Relaxed structures: I41/a SrWO4(001) on P-3m1 Rb2PtC2(10-10)

1 cell of SrWO4(001) on 1 of Rb2PtC2(10-10), with [010] along [0001]; the film is strained by −1.0% and −4.0% in the plane and +1.8% along its normal. The learned potential PET-MAD placed the film on the substrate, for up to three pairs of terminations. DFT then relaxed up to 6 Å on each side of the interface, with the rest of the substrate held and the rest of the film rigid, and the same atoms of each slab alone.

The interface (10 C, 28 O, 5 Pt, 10 Rb, 7 Sr and 7 W atoms), relaxed in r2SCAN+rVV10:
67
Lattice="5.1905 0 0 0 5.3518 0 0 0 57.6" pbc="T T F"
Rb 1.634 2.676 6.738
Pt 4.974 5.344 8.14
C 1.748 5.347 8.177
C 3.013 5.347 8.159
Rb 3.738 2.674 9.738
Rb 1.412 0.001 11.217
Pt 0 2.676 12.758
C 1.96 2.676 12.758
C 3.23 2.676 12.758
Rb 3.723 0 14.303
Rb 1.467 2.676 15.848
Pt 0 0 17.393
C 1.96 0 17.393
C 3.23 0 17.393
Rb 3.723 2.676 18.938
Rb 1.467 0 20.483
Pt 0 2.676 22.028
C 1.96 2.676 22.028
C 3.23 2.676 22.028
Rb 3.73 0.005 23.604
Rb 1.444 2.695 25.114
Pt 0.111 0.027 26.721
C 2.07 0.025 26.724
C 3.341 0.026 26.7
Rb 3.604 2.701 28.166
O 2.924 1.225 30.748
O 4.446 4.09 30.752
Sr 1.098 2.665 31.766
W 3.692 5.339 31.753
O 4.991 0.789 32.698
O 2.4 4.54 32.709
O 2.46 1.885 33.762
O 4.936 3.448 33.763
Sr 1.1 5.345 34.748
W 3.696 2.669 34.783
O 4.482 1.393 35.755
O 2.913 3.947 35.752
O 1.913 1.434 36.744
O 0.292 3.906 36.745
W 1.102 2.669 37.744
Sr 3.697 5.345 37.767
O 5.083 1.853 38.767
O 2.319 3.479 38.762
O 2.319 0.802 39.774
O 5.085 4.528 39.771
Sr 3.698 2.669 40.771
W 1.103 5.345 40.793
O 0.293 1.23 41.792
O 1.914 4.111 41.796
O 2.888 1.23 42.77
O 4.508 4.11 42.769
Sr 1.102 2.669 43.792
W 3.698 5.345 43.769
O 4.914 0.803 44.787
O 2.488 4.529 44.792
O 2.455 1.889 45.831
O 4.946 3.442 45.832
W 3.699 2.668 46.838
Sr 1.103 5.344 46.815
O 4.489 1.406 47.817
O 2.904 3.93 47.816
O 1.934 1.369 48.833
O 0.267 3.964 48.824
W 1.098 2.668 49.76
Sr 3.697 5.342 49.83
O 5.104 1.847 50.777
O 2.274 3.497 50.779

The strained slab of I41/a SrWO4(001) alone (28 O, 7 Sr and 7 W atoms), relaxed in r2SCAN+rVV10:
42
Lattice="5.1905 0 0 0 5.3518 0 0 0 33.6" pbc="T T F"
O 2.908 1.193 6.805
O 4.521 4.16 6.804
W 3.714 0.001 7.823
Sr 1.119 2.676 7.769
O 4.994 0.842 8.769
O 2.435 4.51 8.768
O 2.477 1.88 9.784
O 4.954 3.47 9.784
Sr 1.12 0 10.777
W 3.715 2.675 10.792
O 4.497 1.413 11.78
O 2.935 3.94 11.779
O 1.931 1.44 12.78
O 0.311 3.912 12.781
W 1.121 2.675 13.78
Sr 3.716 5.351 13.803
O 5.102 1.859 14.803
O 2.337 3.485 14.798
O 2.338 0.808 15.81
O 5.103 4.534 15.807
Sr 3.717 2.675 16.807
W 1.122 5.351 16.829
O 0.311 1.236 17.828
O 1.932 4.117 17.831
O 2.906 1.236 18.806
O 4.527 4.116 18.805
Sr 1.121 2.675 19.828
W 3.716 5.351 19.805
O 4.933 0.809 20.823
O 2.507 4.535 20.828
O 2.473 1.895 21.867
O 4.965 3.448 21.868
W 3.717 2.674 22.874
Sr 1.121 5.35 22.85
O 4.508 1.411 23.853
O 2.923 3.936 23.852
O 1.953 1.374 24.869
O 0.285 3.97 24.86
W 1.117 2.673 25.796
Sr 3.716 5.348 25.866
O 5.123 1.853 26.813
O 2.292 3.503 26.815
